Relaxed crystal structures

TlNiP3O9 (R3), relaxed in r2SCAN+U:
{"group": "R3", "cell": {"a": 10.182, "c": 7.149}, "sites": [["Tl", "3a", 0, 0, 0], ["Ni", "3a", 0, 0, 0.4908], ["P", "9b", 0.1016, 0.7603, 0.3477], ["O", "9b", 0.0434, 0.6891, 0.5516], ["O", "9b", 0.081, 0.8937, 0.3195], ["O", "9b", 0.1898, 0.0791, 0.6564]]}

Ni4O(PO4)2 (P21/c), relaxed in r2SCAN+U:
{"group": "P2_1/c", "cell": {"a": 6.451, "b": 11.007, "c": 9.197, "beta": 106.3}, "sites": [["Ni", "4e", 0.0476, 0.1331, 0.3174], ["Ni", "4e", 0.2692, 0.121, 0.7518], ["Ni", "4e", 0.3182, 0.6001, 0.4614], ["Ni", "4e", 0.4367, 0.5902, 0.115], ["P", "4e", 0.2081, 0.1711, 0.0776], ["P", "4e", 0.2565, 0.6315, 0.8148], ["O", "4e", 0.0065, 0.1029, 0.086], ["O", "4e", 0.0304, 0.676, 0.7324], ["O", "4e", 0.1694, 0.1962, 0.526], ["O", "4e", 0.2432, 0.5597, 0.2341], ["O", "4e", 0.2575, 0.5096, 0.9035], ["O", "4e", 0.3382, 0.1895, 0.248], ["O", "4e", 0.3384, 0.0951, 0.9902], ["O", "4e", 0.3644, 0.718, 0.9472], ["O", "4e", 0.3931, 0.6111, 0.7039]]}

Ni3(PO4)(P2O7) (P21/c), relaxed in r2SCAN+U:
{"group": "P2_1/c", "cell": {"a": 9.633, "b": 9.359, "c": 10.075, "beta": 120.47}, "sites": [["Ni", "4e", 0.0845, 0.1257, 0.2645], ["Ni", "4e", 0.0977, 0.6351, 0.6027], ["Ni", "4e", 0.2675, 0.1333, 0.6254], ["P", "4e", 0.1151, 0.6677, 0.9336], ["P", "4e", 0.2339, 0.0799, 0.9217], ["P", "4e", 0.4052, 0.0567, 0.2501], ["O", "4e", 0.0415, 0.2366, 0.5719], ["O", "4e", 0.0773, 0.0105, 0.9134], ["O", "4e", 0.1023, 0.7304, 0.7865], ["O", "4e", 0.1175, 0.506, 0.9391], ["O", "4e", 0.228, 0.2421, 0.9361], ["O", "4e", 0.2429, 0.7402, 0.0829], ["O", "4e", 0.2446, 0.0048, 0.2396], ["O", "4e", 0.2488, 0.0282, 0.7903], ["O", "4e", 0.3775, 0.0235, 0.0798], ["O", "4e", 0.4066, 0.2157, 0.2717], ["O", "4e", 0.4522, 0.0274, 0.6392]]}

Ni6(P3O10)(P2O7)2 (P21/m), relaxed in r2SCAN+U:
{"group": "P2_1/m", "cell": {"a": 5.225, "b": 26.331, "c": 6.305, "beta": 107.32}, "sites": [["Ni", "4f", 0.154, 0.1861, 0.2693], ["Ni", "4f", 0.2335, 0.0545, 0.6937], ["Ni", "4f", 0.1704, 0.5996, 0.092], ["P", "2e", 0.5879, 0.25, 0.1018], ["P", "4f", 0.2821, 0.1697, 0.8019], ["P", "4f", 0.3159, 0.0257, 0.2049], ["P", "4f", 0.2909, 0.6073, 0.6304], ["O", "2e", 0.3978, 0.25, 0.241], ["O", "2e", 0.8854, 0.25, 0.2092], ["O", "4f", 0.0899, 0.1651, 0.9431], ["O", "4f", 0.1582, 0.1938, 0.5817], ["O", "4f", 0.1471, 0.05, 0.9866], ["O", "4f", 0.1137, 0.5941, 0.3946], ["O", "4f", 0.1867, 0.0314, 0.3872], ["O", "4f", 0.1199, 0.6243, 0.776], ["O", "4f", 0.4312, 0.1197, 0.7923], ["O", "4f", 0.394, 0.5288, 0.1689], ["O", "4f", 0.3994, 0.5528, 0.7307], ["O", "4f", 0.4811, 0.1412, 0.3667], ["O", "4f", 0.5313, 0.2031, 0.9417]]}

Tl4Ni7(PO4)6 (Cm), relaxed in r2SCAN+U:
{"group": "Cm", "cell": {"a": 10.744, "b": 14.313, "c": 6.699, "beta": 103.48}, "sites": [["Tl", "2a", 0, 0, 0], ["Tl", "2a", 0.3855, 0, 0.0252], ["Tl", "4b", 0.1794, 0.3857, 0.9707], ["Ni", "2a", 0.3015, 0, 0.5042], ["Ni", "4b", 0.1275, 0.1897, 0.6783], ["Ni", "4b", 0.298, 0.3797, 0.4945], ["Ni", "4b", 0.4667, 0.1965, 0.3186], ["P", "2a", 0.6009, 0, 0.4962], ["P", "2a", 0.9956, 0, 0.4927], ["P", "4b", 0.209, 0.1924, 0.23], ["P", "4b", 0.3841, 0.2004, 0.7706], ["O", "2a", 0.1105, 0, 0.4008], ["O", "2a", 0.4946, 0, 0.6082], ["O", "2a", 0.7382, 0, 0.6413], ["O", "2a", 0.8646, 0, 0.333], ["O", "4b", 0.1015, 0.4094, 0.3664], ["O", "4b", 0.1068, 0.2033, 0.357], ["O", "4b", 0.1494, 0.1831, 0.0022], ["O", "4b", 0.2875, 0.2841, 0.7182], ["O", "4b", 0.295, 0.1141, 0.7026], ["O", "4b", 0.3024, 0.2797, 0.2778], ["O", "4b", 0.3039, 0.1102, 0.3018], ["O", "4b", 0.4469, 0.1924, 0.9975], ["O", "4b", 0.4868, 0.21, 0.6428], ["O", "4b", 0.4905, 0.4109, 0.6248]]}

Ni7(PO4)6 (P-1), relaxed in r2SCAN+U:
{"group": "P-1", "cell": {"a": 6.25, "b": 7.846, "c": 9.171, "alpha": 104.92, "beta": 108.49, "gamma": 100.94}, "sites": [["Ni", "1a", 0, 0, 0], ["Ni", "2i", 0.0484, 0.7148, 0.5176], ["Ni", "2i", 0.2639, 0.8042, 0.2734], ["Ni", "2i", 0.3842, 0.4564, 0.1119], ["P", "2i", 0.0941, 0.5933, 0.8351], ["P", "2i", 0.2316, 0.1355, 0.7737], ["P", "2i", 0.4003, 0.237, 0.3756], ["O", "2i", 0.0145, 0.1802, 0.6675], ["O", "2i", 0.0672, 0.5515, 0.6556], ["O", "2i", 0.1202, 0.7882, 0.9283], ["O", "2i", 0.1245, 0.5361, 0.1612], ["O", "2i", 0.2109, 0.9329, 0.7109], ["O", "2i", 0.2324, 0.1842, 0.9492], ["O", "2i", 0.2572, 0.2825, 0.4799], ["O", "2i", 0.2735, 0.0462, 0.2386], ["O", "2i", 0.3116, 0.5331, 0.9168], ["O", "2i", 0.367, 0.7656, 0.4972], ["O", "2i", 0.4597, 0.2511, 0.7722], ["O", "2i", 0.458, 0.3808, 0.3007]]}
